Relaxed crystal structures

CsLiZnTe2 (I-4m2), relaxed in r2SCAN+rVV10:
{"group": "I-4m2", "cell": {"a": 4.452, "c": 15.495}, "sites": [["Cs", "2a", 0, 0, 0], ["Li", "2c", 0, 0.5, 0.25], ["Zn", "2d", 0, 0.5, 0.75], ["Te", "4e", 0, 0, 0.3511]]}
